Relaxed surfaces of Y27Ge53 (C2)

Miller indices refer to the conventional cell with roughly a = 6.8 Å, b = 11.7 Å, c = 42.3 Å, beta = 96.1°. A slab's termination, or an adsorbate's site, needn't be the most stable one. Unless it was free, the lattice is the bulk crystal's, which may come from another functional.

A (010) slab (106 Ge and 54 Y atoms), relaxed in LDA with the first 51 atoms held:
160
Lattice="6.7549 0 0 -2.2588 41.7793 0 0 0 25.8991" pbc="T T F"
Y 3.377 0 11.861
Y 3.386 12.283 11.941
Y 1.111 29.496 11.941
Ge 5.635 2.113 11.967
Y 3.366 4.085 11.97
Ge 0.628 6.134 11.957
Y 3.375 8.186 11.958
Ge 5.632 10.231 11.972
Ge 0.645 14.373 11.969
Y 3.257 16.349 11.98
Ge 5.632 17.936 11.971
Ge 1.055 19.246 11.97
Ge -1.129 20.89 11.97
Ge 3.441 22.533 11.97
Ge -1.136 23.843 11.971
Y 1.239 25.431 11.98
Ge 3.851 27.407 11.969
Ge -1.136 31.548 11.972
Y 1.121 33.594 11.958
Ge 3.868 35.645 11.957
Y 1.13 37.694 11.97
Ge -1.138 39.666 11.967
Ge 1.378 2.046 12.4
Ge 1.383 10.233 12.388
Ge 3.113 31.546 12.388
Ge 3.118 39.733 12.4
Ge 4.748 6.135 13.52
Ge 4.752 14.371 13.499
Ge -0.256 27.408 13.499
Ge -0.252 35.644 13.52
Y 0 0 13.903
Ge 4.032 1.98 13.926
Ge 2.246 6.137 13.922
Y -0.007 8.183 13.934
Ge 4.016 10.237 13.932
Y -0.024 12.284 13.93
Ge 2.256 14.211 13.922
Ge 2.252 18.299 13.92
Ge 4.541 19.241 13.857
Ge -0.045 22.538 13.857
Ge 2.244 23.48 13.92
Ge 2.241 27.569 13.922
Y 4.52 29.496 13.93
Ge 0.48 31.543 13.932
Y 4.503 33.596 13.934
Ge 2.25 35.642 13.922
Ge 0.465 39.799 13.926
Y -0.008 4.096 13.95
Y 0.073 16.347 14.023
Y 4.423 25.432 14.023
Y 4.504 37.683 13.95
Ge 1.227 17.97 7.699
Ge 3.269 23.809 7.699
Ge 1.154 6.128 7.819
Ge 1.168 14.404 7.785
Ge 5.6 18.016 7.756
Ge -1.104 23.764 7.756
Ge 3.328 27.375 7.785
Ge 3.342 35.651 7.819
Ge 1.188 2.007 7.904
Ge 5.449 6.128 7.919
Ge 1.226 10.226 7.884
Ge 5.478 14.192 7.904
Ge -0.982 27.587 7.904
Ge 3.27 31.553 7.884
Ge -0.953 35.651 7.919
Ge 3.308 39.772 7.904
Y 3.377 0 8.211
Y 3.278 4.138 8.238
Y 3.289 8.122 8.227
Y 3.285 12.323 8.215
Y 3.425 16.281 8.204
Y 1.071 25.499 8.204
Y 1.211 29.456 8.215
Y 1.207 33.657 8.227
Y 1.218 37.641 8.238
Ge 4.738 2.051 9.586
Ge 4.717 10.232 9.58
Ge -0.221 31.547 9.58
Ge -0.242 39.729 9.586
Y 0.035 4.062 9.93
Y 0.026 8.227 9.944
Y -0.002 16.325 9.949
Ge 4.642 18.912 9.877
Ge -0.146 22.867 9.877
Y 4.498 25.455 9.949
Y 4.47 33.553 9.944
Y 4.461 37.717 9.93
Y 0 0 10.018
Y 0.042 12.228 9.974
Ge 2.218 14.282 10.044
Ge 2.235 18.272 9.988
Ge 2.261 23.508 9.988
Ge 2.279 27.498 10.044
Y 4.454 29.551 9.974
Ge 2.259 2.054 10.066
Ge 2.223 6.141 10.075
Ge 2.267 10.22 10.064
Ge 2.229 31.56 10.064
Ge 2.273 35.638 10.075
Ge 2.237 39.726 10.066
Ge 4.744 6.134 10.346
Ge 4.724 14.32 10.332
Ge -0.228 27.459 10.332
Ge -0.247 35.645 10.346
Ge 1.373 2.053 15.561
Ge 1.353 10.237 15.558
Ge 3.143 31.542 15.558
Ge 3.123 39.726 15.561
Ge 5.613 2.044 15.834
Ge 5.661 6.146 15.837
Ge 5.591 10.227 15.826
Ge 5.66 14.29 15.828
Y 3.419 16.364 15.793
Y 1.077 25.416 15.793
Ge -1.164 27.49 15.828
Ge -1.095 31.552 15.826
Ge -1.165 35.634 15.837
Ge -1.116 39.735 15.834
Y 3.44 4.126 15.905
Ge 5.502 18.4 15.898
Ge -1.006 23.379 15.898
Y 1.056 37.653 15.905
Y 3.405 8.143 15.952
Y 3.385 12.323 15.964
Y 1.112 29.456 15.964
Y 1.091 33.636 15.952
Y 3.377 0 16.053
Ge 1.2 18.839 16.117
Ge 3.296 22.941 16.117
Ge 1.363 6.126 16.344
Ge 3.133 35.653 16.344
Ge 1.352 14.412 16.384
Ge 3.144 27.367 16.384
Ge 2.248 20.89 17.217
Y 0 0 17.618
Y -0.08 4.024 17.679
Y -0.088 8.245 17.665
Y -0.1 12.231 17.653
Y -0.27 16.475 17.696
Y 4.766 25.304 17.696
Y 4.597 29.548 17.653
Y 4.585 33.534 17.665
Y 4.576 37.755 17.679
Ge 4.456 14.347 17.929
Ge 0.04 27.432 17.929
Ge 2.09 2.055 17.989
Ge 4.602 6.125 18.007
Ge 2.064 10.247 17.98
Ge 4.178 19.137 18.007
Ge 0.318 22.643 18.007
Ge 2.432 31.532 17.98
Ge -0.106 35.655 18.007
Ge 2.406 39.725 17.989
Ge 4.557 2.021 18.091
Ge 4.525 10.231 18.074
Ge 2.224 17.61 18.121
Ge 2.272 24.169 18.121
Ge -0.028 31.549 18.074
Ge -0.061 39.758 18.091

A (111) slab (106 Ge and 54 Y atoms), relaxed in LDA with the first 65 atoms held:
160
Lattice="6.7539 0 0 -1.1275 42.9003 0 0 0 28.4033" pbc="T T F"
Ge 6.101 10.409 11.874
Ge 4.489 18.356 12.035
Y 2.223 34.484 12.25
Ge 0.243 36.582 12.215
Y 0 0 12.299
Ge 1.99 2.093 12.265
Y 3.371 8.415 12.339
Y 5.662 26.12 12.329
Ge 3.612 40.813 12.346
Y 0.111 16.806 12.387
Ge 1.106 24.197 12.664
Ge -0.507 32.49 12.719
Ge 1.106 6.421 12.809
Ge 2.726 14.885 12.846
Ge 3.394 23.264 12.817
Ge 1.109 40.843 12.781
Ge 5.356 6.516 13.238
Y 2.203 30.494 13.187
Y 3.357 4.421 13.268
Y -0.02 12.858 13.347
Y 5.589 38.918 13.259
Ge 1.982 10.763 13.375
Ge 5.579 20.06 13.573
Ge 4.482 28.62 13.633
Ge 6.118 2.435 13.741
Ge 2.853 36.931 13.705
Ge 4.488 10.852 13.785
Ge 1.111 19.15 13.85
Y 2.302 26.515 14.018
Ge 0.224 28.557 14.077
Y 3.456 0.432 14.153
Ge 3.611 32.841 14.225
Y 5.602 34.936 14.179
Y -0.004 8.863 14.264
Ge 5.375 15.233 14.334
Y 3.31 17.277 14.403
Ge 4.485 24.638 14.564
Ge 1.106 32.938 14.629
Ge 2.706 6.865 14.723
Ge 4.483 41.354 14.663
Ge 1.114 15.243 14.762
Ge 0.018 23.73 14.839
Y 5.614 30.946 15.123
Y 2.241 39.369 15.143
Ge 0.214 41.51 15.057
Y 0.031 4.874 15.195
Y 3.341 13.29 15.199
Ge 0.207 37.277 15.198
Ge 1.996 2.724 15.26
Ge 4.494 2.947 15.628
Ge 2.2 20.526 15.596
Ge 2.871 28.907 15.572
Ge 4.471 37.361 15.598
Ge 1.112 11.282 15.686
Ge 4.489 19.595 15.748
Y 5.485 26.979 16.008
Y 3.347 9.3 16.146
Ge 5.381 11.394 16.1
Y -0.083 17.672 16.093
Y 2.246 35.372 16.061
Y 6.628 0.902 16.168
Ge 5.377 7.205 16.185
Ge 1.106 25.434 16.378
Ge 4.484 33.394 16.525
Ge 2.862 41.795 16.566
Ge 2.117 17.338 7.814
Ge 1.243 9.508 7.937
Ge 5.531 9.49 7.858
Y 3.33 11.447 7.917
Ge 4.507 17.416 7.889
Y 3.415 7.622 8.711
Ge 2.141 14.019 8.672
Ge 0.062 31.63 8.689
Ge 5.494 5.5 8.833
Y -0.081 15.857 8.76
Ge 4.351 31.611 8.781
Y 2.272 33.583 8.794
Ge 4.601 13.862 8.853
Y -0.038 11.955 9.481
Ge 3.487 36.208 9.495
Y 2.179 29.737 9.562
Ge 5.538 1.474 9.714
Y 3.435 3.523 9.659
Ge -0.008 27.655 9.702
Ge 1.002 36.035 9.737
Ge 5.457 18.745 9.766
Y 5.719 38.009 9.828
Ge 1.242 1.611 9.875
Ge 1.12 18.169 9.976
Ge 4.5 9.945 10.066
Ge 1.98 10.028 10.317
Y -0.069 7.911 10.377
Y 3.346 16.298 10.427
Y 1.991 25.601 10.404
Y 5.626 34.085 10.358
Ge 2.016 5.874 10.49
Ge 4.396 24.177 10.517
Ge 0.022 23.412 10.562
Ge 0.025 40.512 10.628
Y 2.126 42.583 10.586
Ge 1.081 32.052 10.903
Ge 4.466 5.988 10.963
Ge 1.127 14.251 10.973
Ge 3.604 32.132 11.149
Ge 4.913 21.712 11.23
Y 5.637 30.019 11.212
Y -0.083 4.017 11.309
Ge 5.396 14.465 11.267
Ge 3.564 27.906 11.333
Y 2.219 38.434 11.33
Y 3.393 12.392 11.431
Ge 2.307 19.535 11.675
Ge 1.113 28.108 11.783
Ge 4.487 36.421 11.844
Ge 4.503 2.005 11.896
Ge 1.135 7.299 16.567
Ge 3.299 24.279 16.747
Ge 4.514 15.485 16.769
Y 5.544 39.809 16.934
Ge 2.086 15.831 17.014
Y 2.249 31.459 17.015
Ge 0.184 33.513 16.955
Y 0.087 13.758 17.061
Y 3.35 5.303 17.173
Ge 0.695 22.047 17.197
Ge 0.188 29.348 17.164
Ge 4.437 29.447 17.43
Ge 1.102 3.343 17.495
Ge 1.062 37.642 17.611
Ge 2.204 11.744 17.77
Ge 3.494 37.887 17.846
Y 3.305 1.4 17.915
Y 0.076 9.639 17.896
Ge 1.228 19.575 17.902
Ge 5.594 20.34 17.864
Y 5.528 35.87 17.898
Ge 5.422 3.384 17.971
Y 3.643 18.144 18
Y 2.215 27.475 17.972
Ge 0.192 42.167 18.109
Ge 4.483 25.658 18.441
Ge 4.678 7.744 18.582
Ge 5.861 16.221 18.589
Ge 0.13 25.041 18.641
Ge 3.404 33.875 18.619
Ge 4.466 41.998 18.588
Ge 2.224 7.806 18.745
Y 0.073 5.784 18.795
Y 5.505 31.765 18.765
Y 2.151 40.256 18.924
Ge -0.22 38.515 19.415
Ge 0.968 30.07 19.487
Ge 2.169 3.803 19.603
Y 5.676 27.971 19.692
Ge 3.386 29.785 19.682
Y 0.147 1.628 19.755
Ge 1.03 42.674 20.445
Ge 4.495 0.237 20.469
Ge 1.073 26.364 20.517
Ge 3.453 26.529 20.585

A (111) slab (159 Ge and 81 Y atoms), relaxed in LDA with the first 66 atoms held:
240
Lattice="6.7539 0 0 -1.1275 42.9003 0 0 0 34.1001" pbc="T T F"
Ge 2.706 6.865 14.723
Ge 1.114 15.243 14.762
Ge 0.018 23.73 14.839
Y 5.614 30.946 15.123
Y 2.241 39.369 15.143
Ge 0.214 41.51 15.057
Y 0.031 4.874 15.195
Y 3.341 13.29 15.199
Ge 0.207 37.277 15.198
Ge 1.996 2.724 15.26
Ge 4.494 2.947 15.628
Ge 2.2 20.526 15.596
Ge 2.871 28.907 15.572
Ge 4.471 37.361 15.598
Ge 1.112 11.282 15.686
Ge 4.489 19.595 15.748
Y 5.485 26.979 16.008
Y 3.347 9.3 16.146
Ge 5.381 11.394 16.1
Y -0.083 17.672 16.093
Y 2.246 35.372 16.061
Y 6.628 0.902 16.168
Ge 5.377 7.205 16.185
Ge 1.106 25.434 16.378
Ge 4.484 33.394 16.525
Ge 1.107 7.317 16.623
Ge 2.862 41.795 16.566
Ge 4.489 15.614 16.68
Ge 3.286 24.165 16.677
Ge 0.216 33.473 16.948
Y 2.255 31.378 16.975
Y 5.618 39.795 16.986
Y 3.332 5.322 17.081
Y 0.015 13.734 17.106
Ge 1.992 15.865 17.051
Ge 1.11 22.559 17.054
Ge 0.224 29.253 17.055
Ge 5.688 20.955 17.434
Ge 4.485 29.433 17.447
Ge 1.116 3.322 17.546
Ge 1.11 37.813 17.505
Ge 2.725 11.738 17.57
Ge 1.113 19.684 17.731
Y 5.601 35.812 17.947
Ge 3.621 37.91 17.911
Y 3.378 1.329 17.996
Ge 5.368 3.422 17.962
Y -0.005 9.743 18.036
Y 2.286 27.449 18.026
Ge 0.237 42.141 18.043
Y 3.489 18.135 18.083
Ge 4.484 25.526 18.361
Ge 2.871 33.819 18.416
Ge 4.484 7.749 18.506
Ge 6.104 16.213 18.542
Ge 0.018 24.592 18.514
Ge 4.487 42.171 18.478
Ge 1.98 7.845 18.935
Y 5.581 31.823 18.884
Y -0.019 5.749 18.965
Y 3.358 14.186 19.044
Y 2.213 40.246 18.956
Ge 5.36 12.091 19.072
Ge 2.203 21.388 19.27
Ge 1.106 29.948 19.33
Ge -0.523 38.259 19.402
Ge 5.548 9.536 7.892
Ge 2.13 17.382 7.85
Ge 4.517 17.438 7.931
Ge 1.267 9.532 7.953
Y 3.361 11.478 7.966
Y 3.442 7.673 8.74
Ge 2.156 14.042 8.704
Ge 0.044 31.665 8.729
Y -0.061 15.9 8.79
Ge 4.326 31.613 8.801
Y 2.241 33.587 8.834
Ge 5.502 5.519 8.862
Ge 4.619 13.916 8.885
Y -0.01 11.993 9.492
Ge 3.458 36.205 9.533
Y 2.147 29.766 9.579
Ge 5.528 1.463 9.707
Y 3.443 3.526 9.664
Ge -0.007 27.638 9.719
Ge 0.965 36.043 9.733
Ge 1.233 1.612 9.797
Ge 5.473 18.796 9.786
Y 5.678 38.02 9.859
Ge 1.135 18.221 10.003
Ge 4.567 9.982 10.131
Ge 2.029 10.039 10.313
Ge 4.481 24.278 10.3
Ge 2.01 5.876 10.445
Y -0.05 7.916 10.366
Y 1.99 25.563 10.411
Y 5.592 34.099 10.363
Y 3.361 16.35 10.48
Ge 0.022 23.319 10.583
Y 2.126 42.592 10.572
Ge 0.019 40.491 10.693
Ge 4.446 6.005 10.983
Ge 1.14 14.289 10.994
Ge 1.02 32.074 10.971
Ge 4.803 21.718 11.25
Y 5.625 30.008 11.188
Ge 3.559 32.134 11.157
Y -0.092 4.027 11.282
Ge 5.403 14.483 11.294
Ge 3.585 27.885 11.256
Y 2.198 38.412 11.329
Y 3.407 12.411 11.45
Ge 2.31 19.644 11.671
Ge 1.148 28.099 11.788
Ge 4.533 2.002 11.909
Ge 6.32 10.4 11.874
Ge 4.468 36.415 11.881
Ge 4.486 18.46 12.062
Ge 1.996 2.101 12.154
Y 5.669 26.102 12.244
Ge 0.222 36.526 12.202
Ge 3.69 40.764 12.152
Y -1.079 42.865 12.234
Y 2.21 34.489 12.303
Y 3.349 8.425 12.374
Y 0.093 16.841 12.388
Ge 3.473 23.564 12.564
Ge 1.077 24.127 12.698
Ge -0.718 32.481 12.719
Ge 1.09 6.411 12.762
Ge 1.208 40.857 12.804
Ge 2.728 14.888 12.868
Y 2.214 30.507 13.22
Y 3.346 4.421 13.298
Ge 5.373 6.523 13.25
Y 5.65 38.944 13.251
Ge 2.039 10.786 13.434
Y -0.002 12.86 13.366
Ge 5.573 20.166 13.547
Ge 4.475 28.599 13.558
Ge 6.221 2.447 13.711
Ge 2.815 36.945 13.724
Ge 4.549 10.837 13.761
Ge 1.095 19.181 13.825
Y 2.312 26.515 14.029
Ge 0.193 28.547 14.063
Y 3.446 0.454 14.174
Y 5.59 34.928 14.222
Y 0.011 8.862 14.275
Ge 5.367 15.233 14.314
Ge 3.559 32.847 14.283
Y 3.303 17.299 14.42
Ge 4.498 24.652 14.542
Ge 1.051 32.923 14.61
Ge 4.48 41.363 14.57
Ge 2.715 3.764 19.446
Ge 1.09 12.209 19.534
Ge 4.508 20.525 19.53
Y 5.706 27.832 19.701
Y 0.102 1.747 19.832
Ge 3.606 29.873 19.768
Y 3.349 10.18 19.943
Y 2.245 36.272 19.861
Ge 0.193 34.186 19.961
Ge 2.026 16.568 20.127
Y -0.089 18.607 20.077
Ge 1.126 25.915 20.304
Ge 6.185 8.193 20.444
Ge 4.479 34.301 20.398
Ge 1.186 42.672 20.354
Ge 4.542 16.576 20.52
Ge 3.412 24.964 20.563
Y 2.238 32.266 20.778
Y 5.651 40.712 20.795
Ge 5.362 4.026 20.916
Y 3.383 6.211 20.853
Ge 3.605 38.618 20.93
Ge 3.697 42.868 20.904
Y -0.058 14.591 20.968
Ge -0.553 30.277 21.248
Ge 1.078 4.316 21.348
Ge 1.11 38.698 21.284
Ge 4.452 12.6 21.35
Ge 1.073 20.976 21.4
Y 3.19 18.994 21.488
Y 2.118 28.295 21.688
Ge 5.334 21.286 21.788
Y 5.692 36.664 21.808
Y 3.2 2.221 21.867
Y -0.035 10.689 21.928
Ge 2.011 12.749 21.861
Ge 2.011 8.559 21.992
Ge 4.477 26.675 22.045
Ge 4.536 8.634 22.246
Ge 1.189 34.72 22.198
Ge 0.745 0.235 22.275
Ge 1.168 16.912 22.527
Ge -0.099 25.503 22.46
Ge 4.127 23.423 22.594
Y 2.182 41.119 22.647
Y 3.446 15.109 22.747
Y 5.659 32.78 22.711
Ge 5.382 17.25 22.849
Ge 3.575 30.666 22.81
Ge 3.642 34.856 22.778
Y -0.047 6.632 22.893
Ge 1.061 30.748 23.094
Ge 4.442 4.668 23.151
Ge 4.451 39.029 23.258
Ge 5.552 13.108 23.437
Ge 2.314 21.731 23.445
Ge 0.118 39.201 23.536
Y 6.657 2.715 23.588
Y 3.456 10.964 23.604
Y 5.583 28.76 23.61
Y 2.176 37.208 23.609
Ge 2.011 4.702 23.7
Y 0.269 19.556 23.699
Ge 4.674 0.611 23.811
Ge 4.13 20.038 23.982
Ge 1.097 26.94 24.103
Ge 2.78 17.765 24.213
Ge 1.282 9.111 24.342
Ge 3.492 26.347 24.323
Ge 0.051 35.169 24.284
Ge 2.255 0.357 24.373
Y 2.142 33.058 24.444
Y 3.43 7.107 24.469
Ge 5.573 9.105 24.456
Y 5.52 41.598 24.603
Ge 3.181 39.775 25.128
Ge 4.347 31.307 25.157
Ge 5.541 5.118 25.255
Ge 0.016 31.091 25.347
Y 3.525 2.96 25.447
Y 2.286 29.274 25.352
Ge 5.53 1.086 26.147
Ge 1.106 1.619 26.148
Ge 4.445 27.688 26.178
Ge 0.073 27.825 26.235

A (111) slab (106 Ge and 54 Y atoms), relaxed in LDA with the first 65 atoms held:
160
Lattice="6.7539 0 0 -1.1275 42.9003 0 0 0 28.4033" pbc="T T F"
Ge 6.101 10.409 11.874
Ge 4.489 18.356 12.035
Y 2.223 34.484 12.25
Ge 0.243 36.582 12.215
Y 0 0 12.299
Ge 1.99 2.093 12.265
Y 3.371 8.415 12.339
Y 5.662 26.12 12.329
Ge 3.612 40.813 12.346
Y 0.111 16.806 12.387
Ge 1.106 24.197 12.664
Ge -0.507 32.49 12.719
Ge 1.106 6.421 12.809
Ge 2.726 14.885 12.846
Ge 3.394 23.264 12.817
Ge 1.109 40.843 12.781
Ge 5.356 6.516 13.238
Y 2.203 30.494 13.187
Y 3.357 4.421 13.268
Y -0.02 12.858 13.347
Y 5.589 38.918 13.259
Ge 1.982 10.763 13.375
Ge 5.579 20.06 13.573
Ge 4.482 28.62 13.633
Ge 6.118 2.435 13.741
Ge 2.853 36.931 13.705
Ge 4.488 10.852 13.785
Ge 1.111 19.15 13.85
Y 2.302 26.515 14.018
Ge 0.224 28.557 14.077
Y 3.456 0.432 14.153
Ge 3.611 32.841 14.225
Y 5.602 34.936 14.179
Y -0.004 8.863 14.264
Ge 5.375 15.233 14.334
Y 3.31 17.277 14.403
Ge 4.485 24.638 14.564
Ge 1.106 32.938 14.629
Ge 2.706 6.865 14.723
Ge 4.483 41.354 14.663
Ge 1.114 15.243 14.762
Ge 0.018 23.73 14.839
Y 5.614 30.946 15.123
Y 2.241 39.369 15.143
Ge 0.214 41.51 15.057
Y 0.031 4.874 15.195
Y 3.341 13.29 15.199
Ge 0.207 37.277 15.198
Ge 1.996 2.724 15.26
Ge 4.494 2.947 15.628
Ge 2.2 20.526 15.596
Ge 2.871 28.907 15.572
Ge 4.471 37.361 15.598
Ge 1.112 11.282 15.686
Ge 4.489 19.595 15.748
Y 5.485 26.979 16.008
Y 3.347 9.3 16.146
Ge 5.381 11.394 16.1
Y -0.083 17.672 16.093
Y 2.246 35.372 16.061
Y 6.628 0.902 16.168
Ge 5.377 7.205 16.185
Ge 1.106 25.434 16.378
Ge 4.484 33.394 16.525
Ge 2.862 41.795 16.566
Ge 2.12 17.341 7.816
Ge 1.245 9.507 7.934
Ge 5.531 9.488 7.855
Y 3.331 11.448 7.916
Ge 4.51 17.415 7.889
Ge -0.395 35.695 8.059
Y 3.416 7.621 8.709
Ge 2.142 14.015 8.673
Ge -0.003 31.574 8.678
Y 2.157 33.621 8.706
Ge 5.497 5.502 8.834
Y -0.078 15.856 8.758
Ge 4.293 31.55 8.777
Ge 4.603 13.862 8.852
Ge 3.708 36.074 9.302
Y -0.037 11.955 9.483
Y 2.15 29.727 9.547
Ge 5.537 1.482 9.709
Y 3.436 3.524 9.656
Ge -0.03 27.636 9.714
Y -0.961 38.001 9.715
Ge 5.46 18.741 9.768
Ge 1.241 1.616 9.873
Ge 1.175 36.085 9.885
Ge 1.122 18.167 9.978
Ge 4.501 9.945 10.064
Ge 1.982 10.028 10.315
Y -0.068 7.914 10.379
Y 3.348 16.297 10.427
Y 1.985 25.599 10.403
Y 5.628 34.026 10.358
Ge 2.016 5.875 10.489
Ge 4.394 24.176 10.52
Ge 0.018 23.4 10.567
Ge 0.024 40.519 10.636
Y 2.128 42.584 10.588
Ge 1.059 32.06 10.873
Ge 4.466 5.989 10.964
Ge 1.127 14.252 10.973
Ge 3.566 32.13 11.124
Ge 4.904 21.706 11.232
Y 5.606 30.006 11.214
Y -0.084 4.02 11.312
Ge 5.397 14.465 11.267
Ge 3.556 27.896 11.33
Y 2.241 38.461 11.349
Y 3.394 12.392 11.431
Ge 2.308 19.536 11.676
Ge 1.11 28.119 11.781
Ge 4.486 36.42 11.768
Ge 4.503 2.006 11.895
Ge 1.135 7.298 16.567
Ge 3.296 24.276 16.744
Ge 4.515 15.483 16.77
Y 5.556 39.782 16.939
Ge 2.086 15.83 17.014
Y 2.264 31.46 17.014
Ge 0.194 33.501 16.951
Y 0.088 13.757 17.061
Y 3.346 5.298 17.171
Ge 0.701 22.042 17.199
Ge 0.191 29.35 17.162
Ge 4.444 29.44 17.426
Ge 1.096 3.333 17.497
Ge 0.922 37.878 17.639
Ge 2.204 11.741 17.771
Y 5.545 35.83 17.808
Ge 3.397 37.771 17.829
Y 3.303 1.391 17.912
Y 0.076 9.636 17.895
Ge 1.227 19.571 17.904
Ge 5.594 20.339 17.863
Ge 5.412 3.376 17.986
Y 3.642 18.142 17.999
Y 2.217 27.482 17.978
Ge 0.203 42.138 18.092
Ge 4.474 25.65 18.443
Ge 4.679 7.742 18.581
Ge 5.863 16.221 18.589
Ge 0.125 25.054 18.641
Ge 3.422 33.898 18.625
Ge 4.493 42.001 18.584
Ge 2.225 7.799 18.746
Y 0.075 5.777 18.794
Y 5.514 31.772 18.761
Y 2.237 40.277 18.833
Ge 0.96 30.043 19.491
Ge 2.174 3.791 19.603
Y 5.659 27.971 19.698
Ge 3.393 29.846 19.659
Y 0.158 1.615 19.758
Ge 1.035 42.621 20.43
Ge 4.495 0.228 20.462
Ge 1.07 26.378 20.518
Ge 3.45 26.505 20.585
